Relaxed structures from a DFT study of one Al atom on free-standing pristine graphene

They can include metastable forms and reference structures, such as a clean host or a free molecule. Learned potentials proposed many of the starting structures, and made any amorphous part.

A slab (AlC72), relaxed in r2SCAN+rVV10:
73
Lattice="14.7285 0 0 -7.3642 12.7552 0 0 0 14" pbc="T T F"
C 8.591 7.812 5.949
C 6.134 9.227 5.95
C 8.592 9.227 5.949
C 7.363 9.929 5.949
C 7.363 11.347 5.946
C 6.127 12.061 5.949
C 1.235 0.734 5.966
C 3.686 0.729 5.979
C 6.137 0.728 5.972
C 8.589 0.728 5.964
C 11.041 0.729 5.964
C 13.492 0.733 5.959
C -0.001 1.447 5.967
C 2.463 1.443 5.982
C 4.911 1.438 5.98
C 7.363 1.437 5.969
C 9.815 1.438 5.965
C 12.263 1.443 5.97
C -0.001 2.865 5.982
C 2.457 2.858 5.985
C 4.91 2.855 5.982
C 7.363 2.854 5.969
C 9.817 2.855 5.966
C 12.27 2.858 5.974
C -1.23 3.568 5.98
C 1.228 3.568 5.984
C 3.683 3.565 5.985
C 6.136 3.563 5.974
C 8.59 3.563 5.964
C 11.043 3.565 5.969
C -1.229 4.983 5.978
C 1.227 4.983 5.984
C 3.682 4.982 5.981
C 6.136 4.98 5.969
C 8.591 4.98 5.959
C 11.045 4.982 5.965
C -2.457 5.69 5.969
C -0.001 5.69 5.98
C 2.455 5.69 5.981
C 4.908 5.689 5.972
C 7.363 5.688 5.959
C 9.817 5.689 5.957
C -2.455 7.106 5.962
C -0.001 7.106 5.972
C 2.454 7.106 5.972
C 4.907 7.105 5.963
C 7.363 7.104 5.953
C 9.819 7.105 5.952
C -3.683 7.813 5.955
C -1.229 7.815 5.965
C 1.226 7.815 5.969
C 3.68 7.813 5.964
C 6.135 7.812 5.954
C -3.681 9.23 5.955
C -1.228 9.231 5.961
C 1.226 9.231 5.962
C 3.679 9.23 5.957
C -4.908 9.937 5.954
C -2.455 9.94 5.959
C -0.001 9.941 5.961
C 2.452 9.94 5.958
C 4.905 9.936 5.952
C -4.901 11.352 5.962
C -2.453 11.357 5.965
C -0.001 11.357 5.962
C 2.451 11.357 5.958
C 4.899 11.352 5.954
C -6.13 12.062 5.955
C -3.679 12.066 5.97
C -1.227 12.067 5.967
C 1.224 12.067 5.961
C 3.676 12.065 5.958
Al 14.722 0.003 8.054

A slab (AlC72), relaxed in r2SCAN+rVV10:
73
Lattice="14.7285 0 0 -7.3642 12.7552 0 0 0 14" pbc="T T F"
C 2.454 2.825 5.95
C 1.218 3.539 5.95
C 1.218 0.684 5.963
C 3.682 0.688 5.963
C 6.13 0.693 5.972
C 8.582 0.693 5.989
C 11.034 0.693 5.998
C 13.482 0.688 5.99
C -0.019 1.398 5.964
C 2.453 1.398 5.951
C 4.904 1.402 5.965
C 7.356 1.403 5.979
C 9.807 1.403 5.99
C 12.259 1.401 5.988
C -0.018 2.825 5.952
C 4.905 2.821 5.968
C 7.356 2.819 5.981
C 9.808 2.819 5.984
C 12.259 2.82 5.975
C -1.247 3.534 5.965
C 3.682 3.534 5.966
C 6.13 3.529 5.979
C 8.582 3.529 5.985
C 11.033 3.529 5.978
C -1.24 4.949 5.965
C 3.676 4.95 5.98
C 6.128 4.946 5.993
C 8.582 4.946 5.991
C 11.035 4.946 5.977
C 1.218 4.957 5.966
C -2.467 5.656 5.972
C -0.012 5.659 5.968
C 2.447 5.659 5.98
C 4.902 5.656 5.997
C 7.355 5.655 6
C 9.808 5.655 5.987
C -2.465 7.073 5.976
C -0.01 7.074 5.978
C 2.446 7.074 5.996
C 4.9 7.073 6.013
C 7.354 7.071 6.011
C 9.809 7.071 5.993
C -3.693 7.78 5.985
C -1.239 7.781 5.978
C 1.218 7.782 5.992
C 3.673 7.781 6.013
C 6.127 7.78 6.021
C 8.581 7.78 6.006
C -3.691 9.196 5.985
C -1.237 9.197 5.981
C 1.218 9.198 5.999
C 3.672 9.197 6.021
C 6.126 9.196 6.026
C 8.582 9.196 6.008
C -4.919 9.903 5.993
C -2.464 9.904 5.979
C -0.01 9.906 5.989
C 2.445 9.906 6.012
C 4.899 9.904 6.026
C 7.354 9.903 6.017
C -4.918 11.318 5.984
C -2.462 11.321 5.974
C -0.009 11.323 5.987
C 2.445 11.323 6.009
C 4.898 11.321 6.019
C 7.353 11.318 6.006
C -6.147 12.021 5.987
C -3.689 12.028 5.971
C -1.236 12.031 5.976
C 1.217 12.032 5.995
C 3.671 12.031 6.011
C 6.124 12.028 6.008
Al 1.232 2.131 8.05

A slab (C72), relaxed in r2SCAN+rVV10:
72
Lattice="14.7285 0 0 -7.3642 12.7552 0 0 0 14" pbc="T T F"
C 1.226 0.709 6.986
C 3.681 0.709 6.991
C 6.136 0.709 6.999
C 8.59 0.709 7
C 11.045 0.709 6.995
C 13.5 0.709 6.988
C -0.001 1.417 6.987
C 2.453 1.417 6.988
C 4.908 1.417 6.996
C 7.363 1.417 7.001
C 9.818 1.417 7
C 12.272 1.417 6.993
C -0.001 2.834 6.993
C 2.454 2.834 6.992
C 4.908 2.834 6.998
C 7.363 2.834 7.005
C 9.818 2.834 7.005
C 12.273 2.834 6.999
C -1.229 3.543 6.999
C 1.226 3.543 6.995
C 3.681 3.543 6.997
C 6.136 3.543 7.004
C 8.59 3.543 7.008
C 11.045 3.543 7.006
C -1.228 4.96 7.007
C 1.226 4.96 7.002
C 3.681 4.96 7.002
C 6.136 4.96 7.007
C 8.59 4.96 7.012
C 11.045 4.96 7.012
C -2.456 5.669 7.012
C -0.001 5.669 7.007
C 2.453 5.669 7.004
C 4.908 5.669 7.006
C 7.363 5.669 7.011
C 9.818 5.669 7.014
C -2.456 7.086 7.014
C -0.001 7.086 7.01
C 2.454 7.086 7.006
C 4.908 7.086 7.005
C 7.363 7.086 7.009
C 9.818 7.086 7.013
C -3.683 7.795 7.013
C -1.229 7.795 7.012
C 1.226 7.795 7.008
C 3.681 7.795 7.004
C 6.136 7.795 7.005
C 8.59 7.795 7.009
C -3.683 9.212 7.007
C -1.229 9.212 7.009
C 1.226 9.212 7.006
C 3.681 9.212 7.001
C 6.136 9.212 6.999
C 8.591 9.212 7.002
C -4.911 9.921 7
C -2.456 9.921 7.006
C -0.001 9.921 7.006
C 2.453 9.921 7.002
C 4.908 9.921 6.996
C 7.363 9.921 6.996
C -4.911 11.338 6.993
C -2.456 11.338 7
C -0.001 11.338 7.002
C 2.454 11.338 6.998
C 4.908 11.338 6.992
C 7.363 11.338 6.989
C -6.138 12.047 6.988
C -3.683 12.047 6.994
C -1.229 12.047 7
C 1.226 12.047 7
C 3.681 12.047 6.994
C 6.136 12.047 6.988
